Relaxed structures: Rh(111) on MgCO3(10−14) (calcite structure)

The metal film is strained to fit the substrate, and the learned potential PET-MAD placed it. DFT then relaxed the substrate's upper half and the film's two nearest planes, with the rest of the film rigid.

The interface (16 C, 16 Mg, 48 O and 44 Rh atoms), relaxed in r2SCAN+rVV10:
124
Lattice="-6.1464 -3.9045 0 4.9606 -7.8089 0 0 0 29.4799" pbc="T T F"
O -0.12 -7.448 5.5
O 3.719 -6.702 5.5
O -2.6 -3.544 5.5
O 1.239 -2.798 5.5
O 1.641 -8.671 6.12
O -2.785 -8.493 6.12
O -0.839 -4.767 6.12
O -5.265 -4.589 6.12
C -2.095 -9.597 6.169
C 0.936 -7.577 6.169
C -4.575 -5.692 6.169
C -1.545 -3.673 6.169
Mg 3.736 -8.545 6.333
Mg -1.781 -6.651 6.333
Mg 1.256 -4.64 6.333
Mg -4.261 -2.746 6.333
O -1.046 -9.633 6.952
O 1.349 -6.612 6.953
O -3.526 -5.728 6.952
O -1.131 -2.708 6.953
O 3.659 -7.862 8.246
O -1.194 -7.012 8.247
O 1.179 -3.957 8.246
O -3.675 -3.108 8.247
Mg -1.143 -8.962 8.938
Mg 1.916 -6.986 8.938
Mg -3.623 -5.058 8.938
Mg -0.565 -3.082 8.938
O 0.951 -8.84 8.958
C 4.709 -7.964 8.981
C -0.841 -6.018 8.982
O 2.916 -5.144 8.958
O -1.53 -4.935 8.958
C 2.228 -4.06 8.981
C -3.321 -2.114 8.982
O 0.436 -1.239 8.958
O -1.084 -10.888 9.723
O -3.564 -6.983 9.723
O 0.198 -6.115 9.723
O -2.282 -2.211 9.723
O -1.23 -8.234 10.924
O 2.525 -7.355 10.925
O -3.706 -4.329 10.931
O 0.048 -3.454 10.93
Mg -0.494 -11.262 11.684
O 0.495 -9.419 11.683
Mg 2.578 -9.305 11.697
C -0.196 -8.335 11.677
Mg -2.97 -7.356 11.695
C 2.872 -6.373 11.675
O -1.993 -5.516 11.711
Mg 0.095 -5.404 11.687
O 2.18 -5.289 11.687
C -2.681 -4.429 11.697
C 0.392 -2.479 11.689
O -0.298 -1.394 11.698
O 0.15 -7.353 12.43
O 3.912 -6.468 12.421
O 1.429 -2.583 12.444
O -2.34 -3.447 12.453
O -4.891 -3.833 13.642
O 2.477 -8.63 13.694
O -2.387 -7.706 13.7
O -0.02 -4.712 13.655
C 0.441 -10.678 14.412
Mg -2.316 -9.636 14.375
O -0.217 -9.569 14.433
C 3.551 -8.647 14.423
Mg 0.773 -7.724 14.384
O 1.729 -5.866 14.435
Mg -4.791 -5.773 14.405
C 1.017 -4.792 14.414
Mg -1.729 -3.782 14.431
C -1.996 -6.729 14.451
O -2.712 -5.658 14.524
O -0.723 -1.934 14.49
O 3.914 -7.605 15.046
O -0.906 -6.829 15.104
O 1.335 -3.786 15.138
O -3.488 -3.03 15.15
Rh -1.636 -10.913 17.414
Rh -0.649 -6.281 17.36
Rh 1.174 -4.122 17.373
Rh -3.968 -3.401 17.385
Rh 2.729 -9.116 17.495
Rh 0.156 -8.753 17.47
Rh -2.408 -8.409 17.468
Rh 1.942 -6.624 17.464
Rh -3.224 -5.914 17.475
Rh -1.406 -3.769 17.485
Rh 0.347 -1.659 17.476
Rh 1.316 -9.738 19.631
Rh -1.271 -9.398 19.61
Rh 3.111 -7.601 19.633
Rh 0.53 -7.251 19.604
Rh -2.044 -6.893 19.625
Rh 2.309 -5.114 19.606
Rh -0.258 -4.777 19.573
Rh -2.834 -4.409 19.618
Rh -5.399 -4.048 19.585
Rh 1.519 -2.631 19.62
Rh -1.062 -2.285 19.647
Rh -0.092 -10.363 21.768
Rh 1.692 -8.234 21.768
Rh -0.886 -7.879 21.768
Rh -3.464 -7.524 21.768
Rh 3.476 -6.104 21.768
Rh 0.898 -5.749 21.768
Rh -1.68 -5.394 21.768
Rh -4.258 -5.039 21.768
Rh 0.104 -3.264 21.768
Rh -2.474 -2.909 21.768
Rh -0.69 -0.78 21.768
Rh -1.546 -10.955 23.955
Rh 0.238 -8.825 23.955
Rh -2.34 -8.47 23.955
Rh 2.022 -6.696 23.955
Rh -0.556 -6.341 23.955
Rh -3.134 -5.986 23.955
Rh 1.228 -4.211 23.955
Rh -1.35 -3.856 23.955
Rh -3.928 -3.501 23.955
Rh 0.434 -1.726 23.955
Rh -2.144 -1.371 23.955

The substrate's slab alone (16 C, 16 Mg and 48 O atoms), relaxed in r2SCAN+rVV10:
80
Lattice="-6.1464 -3.9045 0 4.9606 -7.8089 0 0 0 29.4799" pbc="T T F"
O -0.12 -7.448 5.5
O 3.719 -6.702 5.5
O -2.6 -3.544 5.5
O 1.239 -2.798 5.5
O 1.641 -8.671 6.12
O -2.785 -8.493 6.12
O -0.839 -4.767 6.12
O -5.265 -4.589 6.12
C -2.095 -9.597 6.169
C 0.936 -7.577 6.169
C -4.575 -5.692 6.169
C -1.545 -3.673 6.169
Mg 3.736 -8.545 6.333
Mg -1.781 -6.651 6.333
Mg 1.256 -4.64 6.333
Mg -4.261 -2.746 6.333
O -1.046 -9.633 6.952
O 1.349 -6.612 6.953
O -3.526 -5.728 6.952
O -1.131 -2.708 6.953
O 3.659 -7.862 8.246
O -1.194 -7.012 8.247
O 1.179 -3.957 8.246
O -3.675 -3.108 8.247
Mg -1.143 -8.962 8.938
Mg 1.916 -6.986 8.938
Mg -3.623 -5.058 8.938
Mg -0.565 -3.082 8.938
O 0.951 -8.84 8.958
C 4.709 -7.964 8.981
C -0.841 -6.018 8.982
O 2.916 -5.144 8.958
O -1.53 -4.935 8.958
C 2.228 -4.06 8.981
C -3.321 -2.114 8.982
O 0.436 -1.239 8.958
O -1.084 -10.888 9.723
O -3.564 -6.983 9.723
O 0.198 -6.115 9.723
O -2.282 -2.211 9.723
O -1.224 -8.248 10.908
O 2.527 -7.363 10.908
O -3.704 -4.344 10.908
O 0.047 -3.459 10.908
O 0.5 -9.422 11.691
Mg 2.592 -9.293 11.707
C -0.19 -8.34 11.659
Mg -2.943 -7.37 11.707
C 2.883 -6.389 11.659
O -1.98 -5.517 11.691
Mg 0.112 -5.389 11.707
O 2.198 -5.304 11.691
C -2.671 -4.436 11.659
Mg -5.424 -3.466 11.707
C 0.403 -2.485 11.659
O -0.283 -1.4 11.691
O 0.156 -7.345 12.395
O 3.931 -6.499 12.395
O -2.325 -3.441 12.395
O 1.451 -2.595 12.395
O 2.491 -8.627 13.69
O -2.383 -7.744 13.69
O 0.011 -4.723 13.69
O -4.863 -3.84 13.69
Mg -2.292 -9.718 14.308
Mg 0.743 -7.706 14.308
Mg -4.772 -5.814 14.308
Mg -1.738 -3.801 14.308
O -0.198 -9.591 14.523
C 3.539 -8.664 14.474
C -1.972 -6.78 14.474
O 1.748 -5.864 14.523
O -2.678 -5.687 14.523
C 1.059 -4.76 14.474
C -4.452 -2.876 14.474
O -0.732 -1.959 14.523
O 3.871 -7.655 15.145
O -0.917 -6.908 15.144
O 1.391 -3.751 15.145
O -3.397 -3.004 15.144

The strained film alone (44 Rh atoms), relaxed in r2SCAN+rVV10:
44
Lattice="-6.1464 -3.9045 0 4.9606 -7.8089 0 0 0 29.4799" pbc="T T F"
Rh -1.732 -10.752 17.464
Rh 2.63 -8.978 17.464
Rh 0.052 -8.623 17.464
Rh -2.526 -8.268 17.464
Rh 1.836 -6.493 17.464
Rh -0.742 -6.138 17.464
Rh -3.32 -5.783 17.464
Rh 1.042 -4.008 17.464
Rh -1.536 -3.653 17.464
Rh -4.115 -3.298 17.464
Rh 0.248 -1.524 17.464
Rh 1.218 -9.611 19.633
Rh -1.361 -9.256 19.633
Rh 3.002 -7.481 19.633
Rh 0.423 -7.126 19.633
Rh -2.155 -6.771 19.633
Rh 2.208 -4.996 19.633
Rh -0.371 -4.641 19.633
Rh -2.949 -4.286 19.633
Rh -5.527 -3.932 19.633
Rh 1.413 -2.512 19.633
Rh -1.165 -2.157 19.633
Rh -0.193 -10.241 21.793
Rh 1.591 -8.111 21.793
Rh -0.987 -7.756 21.793
Rh -3.565 -7.401 21.793
Rh 3.375 -5.981 21.793
Rh 0.797 -5.626 21.793
Rh -1.781 -5.271 21.793
Rh -4.359 -4.916 21.793
Rh 0.003 -3.142 21.793
Rh -2.575 -2.787 21.793
Rh -0.791 -0.657 21.793
Rh -1.647 -10.832 23.981
Rh 2.715 -9.058 23.981
Rh 0.137 -8.703 23.981
Rh -2.441 -8.348 23.981
Rh 1.921 -6.573 23.981
Rh -0.657 -6.218 23.981
Rh -3.235 -5.863 23.981
Rh 1.127 -4.088 23.981
Rh -1.451 -3.733 23.981
Rh -4.029 -3.378 23.981
Rh 0.333 -1.604 23.981
